Relaxed structures from a DFT study of the aqueous equilibrium [Sn(OH)4(H2O)2] + C6H6O2 ⇌ [Sn(C6H4O2)(OH)2(H2O)2] + 2 H2O; ligand, in any protonation state: catecholate

They can include metastable forms and fragments. Learned potentials proposed many of the starting structures.

A dissolved species (6 C, 10 H, 6 O and 1 Sn atoms, singlet), relaxed in B3LYP-D4 in a continuum of water:
23
pbc="F F F"
Sn 1.362 -1.14 0.12
O 0.28 -0.072 -1.284
C -0.702 0.658 -0.706
C -1.566 1.472 -1.444
C -2.566 2.209 -0.793
C -2.703 2.133 0.597
C -1.841 1.319 1.347
C -0.842 0.581 0.708
O 0.016 -0.218 1.385
H -1.447 1.522 -2.529
H -3.236 2.843 -1.378
H -3.481 2.707 1.106
H -1.936 1.251 2.434
O 2.685 0.656 0.465
O 2.091 -2.176 1.676
O -0.117 -2.807 -0.241
O 2.693 -1.821 -1.223
H 2.597 1.068 1.343
H 2.511 -1.463 -2.107
H 0.219 -3.707 -0.084
H 2.861 -2.701 1.405
H -0.517 -2.817 -1.128
H 3.637 0.501 0.332

A dissolved species (6 C, 12 H, 7 O and 1 Sn atoms, singlet), relaxed in B3LYP-D4 in a continuum of water:
26
pbc="F F F"
Sn 0.877 -0.037 -1.928
O -1.531 -1.223 0.582
C -0.804 -0.488 1.494
C -1.358 -0.053 2.698
C -0.599 0.725 3.579
C 0.713 1.073 3.243
C 1.265 0.636 2.035
C 0.525 -0.157 1.145
O 1.085 -0.642 0.017
H -2.389 -0.329 2.936
H -1.039 1.059 4.521
H 1.312 1.685 3.922
H 2.29 0.895 1.759
O -0.474 -1.882 -1.9
O 2.431 -1.169 -2.549
O 0.033 0.366 -3.727
O -1.067 0.975 -1.228
O 1.861 1.697 -1.606
H 1.797 2.269 -2.386
H -0.954 -1.876 -1.039
H 0.669 0.163 -4.432
H -1.689 0.361 -0.791
H 2.155 -2.084 -2.714
H -1.151 -1.883 -2.598
H -2.405 -1.452 0.938
H -1.553 1.37 -1.972

A dissolved species (6 C, 8 H, 5 O and 1 Sn atoms, singlet), relaxed in B3LYP-D4 in a continuum of water:
20
pbc="F F F"
Sn 1.815 -0.269 0.442
O 0.664 1.43 0.434
C -0.599 1.151 0.021
C -1.595 2.127 -0.059
C -2.883 1.779 -0.491
C -3.176 0.458 -0.842
C -2.183 -0.53 -0.765
C -0.9 -0.189 -0.337
O 0.1 -1.113 -0.249
H -1.352 3.156 0.218
H -3.656 2.548 -0.552
H -4.18 0.186 -1.177
H -2.395 -1.567 -1.036
O 3.255 0.409 -0.739
O 2.213 -0.328 2.384
O 2.57 -2.354 0.104
H 2.8 -1.072 2.603
H 3.491 -2.524 0.373
H 3.978 -0.234 -0.833
H 2.034 -3.065 0.501

A dissolved species (6 C, 10 H, 6 O and 1 Sn atoms, singlet), relaxed in B3LYP-D4 in a continuum of water:
23
pbc="F F F"
Sn -0.622 0.771 1.773
O -0.131 -1.156 0.534
C 0.442 -0.823 -0.685
C 1.01 -1.754 -1.544
C 1.537 -1.316 -2.766
C 1.48 0.041 -3.101
C 0.911 0.971 -2.224
C 0.384 0.55 -0.995
O -0.163 1.416 -0.122
H 1.036 -2.808 -1.256
H 1.987 -2.038 -3.451
H 1.887 0.385 -4.055
H 0.872 2.033 -2.476
O -2.668 0.308 0.842
O -1.387 -0.471 3.158
O -1.351 2.582 2.246
O 1.309 0.86 2.367
H 0.26 -1.946 0.945
H -2.793 0.715 -0.033
H -2.848 -0.64 0.717
H -0.698 -0.732 3.791
H -1.866 2.539 3.067
H 1.414 0.514 3.268

A dissolved species with 12 outer waters (6 C, 34 H, 18 O and 1 Sn atoms, singlet), relaxed in B3LYP-D4 in a continuum of water:
59
pbc="F F F"
Sn 0.471 0.384 -0.612
O -0.622 1.516 -1.968
C -1.763 2.002 -1.434
C -2.636 2.829 -2.147
C -3.806 3.303 -1.538
C -4.106 2.954 -0.218
C -3.236 2.126 0.506
C -2.069 1.649 -0.094
O -1.198 0.83 0.562
H -2.389 3.093 -3.178
H -4.484 3.948 -2.104
H -5.018 3.323 0.257
H -3.457 1.843 1.538
O 1.374 2.23 0.093
O 1.354 -0.726 0.841
O -0.548 -1.395 -1.329
O 2.007 0.154 -1.944
H 1.391 2.4 1.098
H 1.665 0.235 -2.86
H -0.009 -2.26 -1.282
H 2.034 -1.298 0.429
H -0.909 -1.342 -2.256
H 2.302 2.335 -0.257
O -0.985 1.474 3.26
H -0.6 0.694 3.725
H -1.098 1.184 2.327
O 0.852 -3.577 -1.262
H 0.672 -4.053 -0.412
H 1.758 -3.204 -1.171
O 2.582 0.187 3.073
H 3.506 -0.1 3.091
H 2.201 -0.147 2.217
O 0.215 -4.776 1.119
H 0.066 -3.942 1.638
H 0.951 -5.224 1.561
O 3.704 2.145 -1.236
H 4.461 1.792 -0.745
H 3.249 1.354 -1.625
O -2.61 -1.351 1.476
H -2.129 -0.569 1.117
H -2.941 -1.818 0.695
O 0.307 -0.688 4.48
H 0.064 -1.379 3.821
H 1.193 -0.398 4.174
O 3.147 -2.088 -0.982
H 4.101 -2.203 -1.093
H 2.89 -1.284 -1.503
O -0.211 -2.383 2.328
H -1.126 -2.122 2.063
H 0.364 -1.801 1.766
O 0.484 0.698 -4.349
H 0.016 1.212 -3.656
H -0.068 -0.108 -4.406
O 1.42 2.64 2.654
H 0.518 2.338 2.935
H 1.994 1.882 2.911
O -1.446 -1.344 -3.868
H -2.324 -0.944 -3.978
H -1.525 -2.233 -4.248
